Relaxed structures: Fm-3m Mg2Si(110) on Pm-3m CsHgF3(100)

3 cells of Mg2Si(110) on 4 of CsHgF3(100), with [001] along [011]; the film is strained by +2.3% and −3.6% in the plane and +0.6% along its normal. The learned potential PET-MAD placed the film on the substrate, for up to three pairs of terminations. DFT then relaxed up to 6 Å on each side of the interface, with the rest of the substrate held and the rest of the film rigid, and the same atoms of each slab alone.

The interface (20 Cs, 60 F, 20 Hg, 60 Mg and 30 Si atoms), relaxed in r2SCAN+rVV10:
190
Lattice="4.5725 4.5725 0 -9.145 9.145 0 0 0 57.6" pbc="T T F"
F 2.279 2.288 7.246
F -2.294 6.86 7.246
F 2.279 6.86 7.246
F -2.294 11.433 7.246
Cs -0.005 4.571 7.457
Cs 4.567 4.571 7.457
Cs -4.578 9.143 7.457
Cs -0.005 9.143 7.457
Hg -2.289 2.289 9.49
F -0.003 2.275 9.54
Hg 2.284 2.289 9.49
F -2.294 4.574 9.542
F 2.279 4.574 9.542
F -4.575 6.847 9.54
F -0.003 6.847 9.54
Hg -6.861 6.862 9.49
Hg -2.289 6.862 9.49
F -6.866 9.146 9.542
F -2.294 9.146 9.542
F -4.575 11.42 9.54
F 2.284 2.283 11.78
Cs -0.004 4.569 11.83
Cs 4.569 4.569 11.83
F -2.288 6.856 11.78
F 2.284 6.856 11.78
Cs -4.576 9.142 11.83
Cs -0.004 9.142 11.83
F -2.288 11.428 11.78
Hg -2.286 2.286 14.068
F 0 2.286 14.068
Hg 2.286 2.286 14.068
F -2.286 4.572 14.068
F 2.286 4.572 14.068
Hg -6.859 6.859 14.068
F -4.572 6.859 14.068
Hg -2.286 6.859 14.068
F 0 6.859 14.068
F -6.859 9.145 14.068
F -2.286 9.145 14.068
F -4.572 11.431 14.068
Cs 0 0 16.354
F -2.286 2.286 16.354
F 2.286 2.286 16.354
Cs -4.572 4.573 16.354
Cs 0 4.572 16.354
F -6.859 6.859 16.354
F -2.286 6.859 16.354
Cs -4.572 9.145 16.354
Hg -2.286 2.286 18.64
F 0 2.286 18.64
Hg 2.286 2.286 18.64
F -2.286 4.572 18.64
F 2.286 4.572 18.64
Hg -6.859 6.859 18.64
F -4.572 6.859 18.64
Hg -2.286 6.859 18.64
F 0 6.859 18.64
F -6.859 9.145 18.64
F -2.286 9.145 18.64
F -4.572 11.431 18.64
Cs 0 0 20.926
F -2.286 2.286 20.926
F 2.286 2.286 20.926
Cs -4.572 4.573 20.926
Cs 0 4.572 20.926
F -6.859 6.859 20.926
F -2.286 6.859 20.926
Cs -4.572 9.145 20.926
Hg -2.286 2.286 23.213
F 0 2.286 23.213
Hg 2.286 2.286 23.213
F -2.286 4.572 23.213
F 2.286 4.572 23.213
Hg -6.859 6.859 23.213
F -4.572 6.859 23.213
Hg -2.286 6.859 23.213
F 0 6.859 23.213
F -6.859 9.145 23.213
F -2.286 9.145 23.213
F -4.572 11.431 23.213
Cs -4.624 9.142 25.125
Cs -8.987 9.139 25.177
Cs -0.129 4.487 25.307
Cs -4.648 4.659 25.381
F -2.228 6.79 25.581
F 2.347 2.769 25.857
F -2.494 11.441 25.934
F 0.538 6.774 26.705
F -1.139 1.319 27.205
F -2.325 4.537 27.207
F -3.214 8.526 27.426
Hg 2.472 3.486 27.875
Hg -1.63 6.678 27.872
F -5.564 9.847 27.96
Hg -2.965 11.007 28.011
Hg -3.285 3.293 28.692
F -4.647 6.408 28.698
Mg -4.542 8.321 28.725
F -0.404 3.452 28.91
Mg -0.687 1.598 28.96
F -8.04 10.046 29.21
F -6.176 8.394 29.84
Mg -6.139 10.423 29.774
Si -0.627 7.264 30.067
Si 2.77 4.034 30.235
Mg 0.143 4.669 30.233
Mg -5.275 5.413 30.194
Mg -8.163 8.352 30.276
Si -3.354 10.265 30.332
Mg 0.827 8.28 32.334
Mg -4.618 9.009 32.35
Mg -0.745 0.79 32.412
Mg 1.57 2.934 32.401
Si -1.093 3.422 32.417
Mg -1.564 6.07 32.404
Si -4.183 6.368 32.476
Mg -2.257 11.379 32.511
Si -7.254 9.471 32.579
Mg -2.236 2.287 34.649
Si 2.678 4.155 34.644
Mg 0.001 4.501 34.646
Si -0.355 7.173 34.645
Mg -3.061 7.521 34.657
Mg -0.723 9.827 34.667
Si -3.433 10.195 34.667
Mg -6.099 10.594 34.685
Mg -3.809 12.903 34.698
Mg 1.549 2.995 36.924
Si -1.128 3.366 36.923
Mg 3.814 5.26 36.923
Mg -1.499 6.043 36.924
Si -4.177 6.414 36.923
Mg 0.766 8.308 36.923
Mg -4.548 9.092 36.924
Si -7.225 9.462 36.923
Mg -2.283 11.357 36.923
Si 2.682 4.128 39.172
Mg 0.004 4.498 39.172
Mg 2.311 6.805 39.173
Si -0.366 7.176 39.172
Mg -3.045 7.546 39.172
Mg -0.737 9.854 39.173
Si -3.415 10.224 39.172
Mg -6.093 10.594 39.172
Mg -3.785 12.902 39.173
Mg 1.549 2.995 41.422
Si -1.128 3.366 41.421
Mg 3.814 5.26 41.421
Mg -1.499 6.043 41.422
Si -4.177 6.414 41.421
Mg 0.766 8.308 41.421
Mg -4.548 9.092 41.422
Si -7.225 9.462 41.421
Mg -2.283 11.357 41.421
Si 2.682 4.128 43.67
Mg 0.004 4.498 43.67
Mg 2.311 6.805 43.671
Si -0.366 7.176 43.67
Mg -3.045 7.546 43.67
Mg -0.737 9.854 43.671
Si -3.415 10.224 43.67
Mg -6.093 10.594 43.67
Mg -3.785 12.902 43.671
Mg 1.549 2.995 45.92
Si -1.128 3.366 45.919
Mg 3.814 5.26 45.919
Mg -1.499 6.043 45.92
Si -4.177 6.414 45.919
Mg 0.766 8.308 45.919
Mg -4.548 9.092 45.92
Si -7.225 9.462 45.919
Mg -2.283 11.357 45.919
Mg -2.243 2.248 48.174
Si 2.684 4.128 48.214
Mg -0.015 4.478 48.175
Mg -5.291 5.297 48.174
Si -0.365 7.177 48.214
Mg -3.063 7.527 48.175
Mg -8.339 8.345 48.174
Si -3.413 10.225 48.214
Mg -6.111 10.575 48.175
Mg -0.66 0.782 50.322
Mg 1.448 2.89 50.322
Mg -3.708 3.83 50.322
Mg -1.601 5.938 50.322
Mg -6.756 6.878 50.322
Mg -4.649 8.987 50.322
Si -1.131 3.358 50.412
Si -4.18 6.406 50.412
Si -7.228 9.454 50.412

The strained slab of Fm-3m Mg2Si(110) alone (60 Mg and 30 Si atoms), relaxed in r2SCAN+rVV10:
90
Lattice="4.5725 4.5725 0 -9.145 9.145 0 0 0 33.6" pbc="T T F"
Si 2.678 4.125 6.699
Si -0.369 7.174 6.696
Si -3.42 10.22 6.698
Mg 0.101 4.596 6.787
Mg 2.207 6.703 6.785
Mg -2.947 7.643 6.785
Mg -0.844 9.75 6.788
Mg -5.997 10.693 6.788
Mg -3.89 12.798 6.787
Mg 1.566 3.015 8.938
Si -1.134 3.366 8.892
Mg 3.789 5.239 8.936
Mg -1.482 6.064 8.935
Si -4.181 6.414 8.892
Mg 0.741 8.287 8.937
Mg -4.53 9.11 8.936
Si -7.23 9.462 8.893
Mg -2.308 11.335 8.938
Si 2.677 4.128 11.213
Mg 0.005 4.505 11.177
Mg 2.301 6.8 11.175
Si -0.371 7.176 11.213
Mg -3.044 7.553 11.177
Mg -0.747 9.848 11.175
Si -3.42 10.225 11.213
Mg -6.091 10.601 11.176
Mg -3.796 12.896 11.176
Mg 1.543 2.996 13.416
Si -1.135 3.367 13.415
Mg 3.808 5.261 13.415
Mg -1.506 6.045 13.416
Si -4.183 6.415 13.415
Mg 0.759 8.309 13.415
Mg -4.554 9.093 13.416
Si -7.231 9.463 13.415
Mg -2.289 11.358 13.415
Si 2.676 4.129 15.664
Mg -0.003 4.499 15.664
Mg 2.305 6.806 15.665
Si -0.373 7.177 15.664
Mg -3.051 7.547 15.664
Mg -0.744 9.855 15.665
Si -3.421 10.226 15.664
Mg -6.099 10.596 15.664
Mg -3.792 12.903 15.665
Mg 1.543 2.996 17.913
Si -1.135 3.367 17.913
Mg 3.808 5.261 17.913
Mg -1.506 6.045 17.913
Si -4.183 6.415 17.913
Mg 0.759 8.309 17.913
Mg -4.554 9.093 17.913
Si -7.231 9.463 17.913
Mg -2.289 11.358 17.913
Si 2.676 4.129 20.162
Mg -0.003 4.499 20.162
Mg 2.305 6.806 20.162
Si -0.373 7.177 20.162
Mg -3.051 7.547 20.162
Mg -0.744 9.855 20.162
Si -3.421 10.226 20.162
Mg -6.099 10.596 20.162
Mg -3.792 12.903 20.162
Mg 1.543 2.996 22.411
Si -1.135 3.367 22.41
Mg 3.808 5.261 22.41
Mg -1.506 6.045 22.411
Si -4.183 6.415 22.41
Mg 0.759 8.309 22.41
Mg -4.554 9.093 22.411
Si -7.231 9.463 22.41
Mg -2.289 11.358 22.41
Mg -2.249 2.25 24.666
Si 2.677 4.13 24.705
Mg -0.021 4.479 24.666
Mg -5.298 5.298 24.666
Si -0.371 7.178 24.705
Mg -3.07 7.528 24.666
Mg -8.346 8.346 24.666
Si -3.42 10.226 24.705
Mg -6.118 10.576 24.666
Mg -0.666 0.783 26.814
Mg 1.441 2.891 26.813
Mg -3.715 3.831 26.814
Mg -1.607 5.94 26.813
Mg -6.763 6.88 26.814
Mg -4.656 8.988 26.813
Si -1.138 3.359 26.904
Si -4.186 6.407 26.904
Si -7.235 9.456 26.904
